Relaxed crystal structures

Fe2SnGe (R-3m), relaxed in r2SCAN:
{"group": "R-3m", "cell": {"a": 4.202, "c": 13.671}, "sites": [["Fe", "6c", 0, 0, 0.1881], ["Sn", "3a", 0, 0, 0], ["Ge", "3b", 0, 0, 0.5]]}

Fe2SnGe (P6mm), relaxed in r2SCAN:
{"group": "P6mm", "cell": {"a": 5.168, "c": 8.609}, "sites": [["Fe", "3c", 0.5, 0, 0.235], ["Fe", "3c", 0.5, 0, 0.7683], ["Ge", "2b", "1/3", "2/3", 0.0023], ["Sn", "2b", "1/3", "2/3", 0.5012], ["Sn", "1a", 0, 0, 0.246], ["Ge", "1a", 0, 0, 0.756]]}

Fe2SnGe (P21), relaxed in r2SCAN:
{"group": "P2_1", "cell": {"a": 4.898, "b": 5.001, "c": 5.032, "beta": 94.37}, "sites": [["Fe", "2a", 0.1089, 0.135, 0.8517], ["Fe", "2a", 0.3242, 0.8401, 0.3836], ["Ge", "2a", 0.8244, 0.8156, 0.5943], ["Sn", "2a", 0.6605, 0.1402, 0.1089]]}

Fe2SnGe (P4/nmm), relaxed in r2SCAN:
{"group": "P4/nmm", "origin": 1, "cell": {"a": 4.12, "c": 80.912}, "sites": [["Ge", "2c", 0, 0.5, -0.0019], ["Fe", "4f", 0, 0, 0.0181], ["Fe", "4f", 0, 0, 0.0536], ["Fe", "4f", 0, 0, 0.0882], ["Fe", "4f", 0, 0, 0.1226], ["Fe", "4f", 0, 0, 0.1571], ["Fe", "4f", 0, 0, 0.1918], ["Fe", "4f", 0, 0, 0.2268], ["Ge", "2c", 0, 0.5, 0.0367], ["Fe", "2c", 0.5, 0, 0.0358], ["Fe", "2c", 0, 0.5, 0.0708], ["Ge", "2c", 0.5, 0, 0.0707], ["Ge", "2c", 0, 0.5, 0.1055], ["Fe", "2c", 0.5, 0, 0.1054], ["Fe", "2c", 0, 0.5, 0.1399], ["Ge", "2c", 0.5, 0, 0.1398], ["Ge", "2c", 0, 0.5, 0.1744], ["Fe", "2c", 0.5, 0, 0.1745], ["Fe", "2c", 0, 0.5, 0.2092], ["Ge", "2c", 0.5, 0, 0.2088], ["Ge", "2c", 0, 0.5, 0.243], ["Ge", "2c", 0.5, 0, 0.2453], ["Ge", "2c", 0.5, 0, 0.2763], ["Sn", "2c", 0, 0.5, 0.2778], ["Sn", "2c", 0, 0.5, 0.3143], ["Sn", "2c", 0.5, 0, 0.3231], ["Sn", "2c", 0.5, 0, 0.3588], ["Sn", "2c", 0, 0.5, 0.3684], ["Sn", "2c", 0, 0.5, 0.4039], ["Sn", "2c", 0.5, 0, 0.4139], ["Sn", "2c", 0.5, 0, 0.4494], ["Sn", "2c", 0, 0.5, 0.4595], ["Sn", "2c", 0, 0.5, 0.495]]}

Fe2SnGe (P-3m1), relaxed in r2SCAN:
{"group": "P-3m1", "cell": {"a": 5.078, "c": 56.253}, "sites": [["Ge", "2d", "1/3", "2/3", 0], ["Fe", "6i", 0.4994, 0.5006, 0.036], ["Ge", "2c", 0, 0, 0.0361], ["Ge", "2d", "1/3", "2/3", 0.0722], ["Ge", "2d", "2/3", "1/3", 0.0718], ["Fe", "6i", 0.5028, 0.4972, 0.1081], ["Ge", "2c", 0, 0, 0.1091], ["Fe", "6i", 0.8335, 0.1665, 0.1468], ["Ge", "2d", "1/3", "2/3", 0.1458], ["Fe", "6i", 0.167, 0.833, 0.1844], ["Ge", "2d", "2/3", "1/3", 0.1844], ["Fe", "6i", 0.4998, 0.5002, 0.222], ["Ge", "2c", 0, 0, 0.2228], ["Fe", "6i", 0.8301, 0.1699, 0.2603], ["Ge", "2d", "1/3", "2/3", 0.2602], ["Sn", "2d", "2/3", "1/3", 0.3033], ["Sn", "2c", 0, 0, 0.3012], ["Sn", "2d", "1/3", "2/3", 0.3668], ["Sn", "2d", "2/3", "1/3", 0.3551], ["Sn", "2c", 0, 0, 0.4008], ["Sn", "2d", "1/3", "2/3", 0.4197], ["Sn", "2d", "2/3", "1/3", 0.441], ["Sn", "2c", 0, 0, 0.4714], ["Sn", "2d", "1/3", "2/3", 0.486]]}

Sn (Im-3m), no spin, relaxed in r2SCAN:
{"group": "Im-3m", "cell": {"a": 3.772}, "sites": [["Sn", "2a", 0, 0, 0]]}

Fe2SnGe (P-3m1), relaxed in r2SCAN:
{"group": "P-3m1", "cell": {"a": 5.033, "c": 62.68}, "sites": [["Ge", "2d", "1/3", "2/3", 0], ["Fe", "6i", 0.4995, 0.5005, 0.0328], ["Ge", "2c", 0, 0, 0.0323], ["Ge", "2d", "1/3", "2/3", 0.0655], ["Ge", "2d", "2/3", "1/3", 0.0651], ["Fe", "6i", 0.5026, 0.4974, 0.0978], ["Ge", "2c", 0, 0, 0.0989], ["Fe", "6i", 0.8336, 0.1664, 0.1328], ["Ge", "2d", "1/3", "2/3", 0.1317], ["Fe", "6i", 0.1671, 0.8329, 0.1667], ["Ge", "2d", "2/3", "1/3", 0.1666], ["Fe", "6i", 0.4998, 0.5002, 0.2006], ["Ge", "2c", 0, 0, 0.2013], ["Fe", "6i", 0.8302, 0.1698, 0.2351], ["Ge", "2d", "1/3", "2/3", 0.235], ["Sn", "2c", 0, 0, 0.2718], ["Sn", "2d", "2/3", "1/3", 0.2742], ["Sn", "2d", "2/3", "1/3", 0.3204], ["Sn", "2d", "1/3", "2/3", 0.3318], ["Sn", "2d", "1/3", "2/3", 0.3776], ["Sn", "2c", 0, 0, 0.39], ["Sn", "2c", 0, 0, 0.4357], ["Sn", "2d", "2/3", "1/3", 0.4481], ["Sn", "2d", "2/3", "1/3", 0.4938]]}

Fe2SnGe (P-3m1), relaxed in r2SCAN:
{"group": "P-3m1", "cell": {"a": 5.028, "c": 64.845}, "sites": [["Ge", "2d", "1/3", "2/3", 0.0003], ["Fe", "6i", 0.5027, 0.4973, 0.0316], ["Ge", "2c", 0, 0, 0.0321], ["Fe", "6i", 0.8336, 0.1664, 0.0652], ["Ge", "2d", "1/3", "2/3", 0.0644], ["Fe", "6i", 0.1672, 0.8328, 0.0981], ["Ge", "2d", "2/3", "1/3", 0.0981], ["Fe", "6i", 0.4994, 0.5006, 0.1311], ["Ge", "2c", 0, 0, 0.1311], ["Fe", "6i", 0.833, 0.167, 0.1639], ["Ge", "2d", "1/3", "2/3", 0.1651], ["Fe", "6i", 0.1654, 0.8346, 0.1979], ["Ge", "2d", "2/3", "1/3", 0.1971], ["Ge", "2d", "1/3", "2/3", 0.2299], ["Ge", "2c", 0, 0, 0.2292], ["Sn", "2c", 0, 0, 0.2701], ["Sn", "2d", "2/3", "1/3", 0.2809], ["Sn", "2d", "2/3", "1/3", 0.3252], ["Sn", "2d", "1/3", "2/3", 0.3373], ["Sn", "2d", "1/3", "2/3", 0.3815], ["Sn", "2c", 0, 0, 0.3935], ["Sn", "2c", 0, 0, 0.4377], ["Sn", "2d", "2/3", "1/3", 0.4498], ["Sn", "2d", "2/3", "1/3", 0.494]]}

Fe2SnGe (P3m1), relaxed in r2SCAN:
{"group": "P3m1", "cell": {"a": 5.046, "c": 62.291}, "sites": [["Fe", "3d", 0.4993, 0.5007, 0], ["Ge", "1a", 0, 0, -0.0008], ["Ge", "1b", "1/3", "2/3", 0.033], ["Ge", "1c", "2/3", "1/3", 0.0324], ["Fe", "3d", 0.5025, 0.4975, 0.0653], ["Ge", "1a", 0, 0, 0.0664], ["Fe", "3d", 0.8332, 0.1668, 0.1004], ["Ge", "1b", "1/3", "2/3", 0.0994], ["Fe", "3d", 0.167, 0.833, 0.1344], ["Ge", "1c", "2/3", "1/3", 0.1346], ["Fe", "3d", 0.4997, 0.5003, 0.1689], ["Ge", "1a", 0, 0, 0.1689], ["Fe", "3d", 0.8333, 0.1667, 0.2034], ["Ge", "1b", "1/3", "2/3", 0.2034], ["Fe", "3d", 0.1669, 0.8331, 0.2379], ["Ge", "1c", "2/3", "1/3", 0.2379], ["Fe", "3d", 0.4998, 0.5002, 0.2724], ["Ge", "1a", 0, 0, 0.2722], ["Fe", "3d", 0.8334, 0.1666, 0.3065], ["Ge", "1b", "1/3", "2/3", 0.3073], ["Fe", "3d", 0.1639, 0.8361, 0.3415], ["Ge", "1c", "2/3", "1/3", 0.3405], ["Ge", "1a", 0, 0, 0.3745], ["Ge", "1b", "1/3", "2/3", 0.3739], ["Fe", "3d", 0.1675, 0.8325, 0.4068], ["Ge", "1c", "2/3", "1/3", 0.4067], ["Ge", "1a", 0, 0, 0.4396], ["Ge", "1b", "1/3", "2/3", 0.4393], ["Fe", "3d", 0.1668, 0.8332, 0.4721], ["Ge", "1c", "2/3", "1/3", 0.473], ["Sn", "1b", "1/3", "2/3", 0.51], ["Sn", "1a", 0, 0, 0.51], ["Sn", "1a", 0, 0, 0.5565], ["Sn", "1c", "2/3", "1/3", 0.5674], ["Sn", "1c", "2/3", "1/3", 0.6135], ["Sn", "1b", "1/3", "2/3", 0.6257], ["Sn", "1b", "1/3", "2/3", 0.6717], ["Sn", "1a", 0, 0, 0.6839], ["Sn", "1a", 0, 0, 0.73], ["Sn", "1c", "2/3", "1/3", 0.7423], ["Sn", "1c", "2/3", "1/3", 0.7883], ["Sn", "1b", "1/3", "2/3", 0.8005], ["Sn", "1b", "1/3", "2/3", 0.8465], ["Sn", "1a", 0, 0, 0.8586], ["Sn", "1a", 0, 0, 0.9047], ["Sn", "1c", "2/3", "1/3", 0.9156], ["Sn", "1c", "2/3", "1/3", 0.9621], ["Sn", "1b", "1/3", "2/3", 0.962]]}

Fe2SnGe (P21212), relaxed in r2SCAN:
{"group": "P2_12_12", "cell": {"a": 8.978, "b": 4.28, "c": 38.549}, "sites": [["Fe", "4c", 0.0795, 0.2501, 0.0013], ["Ge", "4c", 0.333, 0.2502, 0.0332], ["Fe", "4c", 0.1611, 0.7503, 0.0336], ["Fe", "4c", 0.0802, 0.2499, 0.0657], ["Fe", "4c", 0.4197, 0.7499, 0.0679], ["Fe", "4c", 0.3396, 0.2497, 0.0998], ["Ge", "4c", 0.1676, 0.7495, 0.1006], ["Fe", "4c", 0.0788, 0.2499, 0.1347], ["Fe", "4c", 0.421, 0.7507, 0.1326], ["Ge", "4c", 0.3331, 0.2515, 0.1664], ["Fe", "4c", 0.1655, 0.7528, 0.1678], ["Fe", "4c", 0.075, 0.2564, 0.1974], ["Fe", "4c", 0.4251, 0.7508, 0.2014], ["Ge", "4c", 0.3536, 0.2327, 0.2437], ["Ge", "4c", 0.1693, 0.7431, 0.2348], ["Sn", "2a", 0, 0, 0.2885], ["Sn", "2b", 0.5, 0, 0.3004], ["Sn", "2b", 0, 0.5, 0.3383], ["Sn", "2a", 0.5, 0.5, 0.3472], ["Sn", "4c", 0.2378, 0.497, 0.3867], ["Sn", "4c", 0.243, -0.0026, 0.4333], ["Sn", "2a", 0, 0, 0.4789], ["Sn", "2b", 0.5, 0, 0.4747]]}

Fe2SnGe (P6/mmm), relaxed in r2SCAN:
{"group": "P6/mmm", "cell": {"a": 5.09, "c": 17.843}, "sites": [["Ge", "2c", "1/3", "2/3", 0], ["Fe", "6i", 0.5, 0, 0.1144], ["Ge", "2e", 0, 0, 0.1138], ["Sn", "4h", "1/3", "2/3", 0.2427], ["Fe", "6i", 0.5, 0, 0.3714], ["Ge", "2e", 0, 0, 0.371], ["Sn", "2d", "1/3", "2/3", 0.5]]}

Fe2SnGe (P6/mmm), relaxed in r2SCAN:
{"group": "P6/mmm", "cell": {"a": 5.232, "c": 16.584}, "sites": [["Fe", "6i", 0.5, 0, 0.1375], ["Fe", "6i", 0.5, 0, 0.3773], ["Sn", "2c", "1/3", "2/3", 0], ["Sn", "2e", 0, 0, 0.1343], ["Sn", "2e", 0, 0, 0.4026], ["Ge", "2d", "1/3", "2/3", 0.5], ["Ge", "4h", "1/3", "2/3", 0.2585]]}
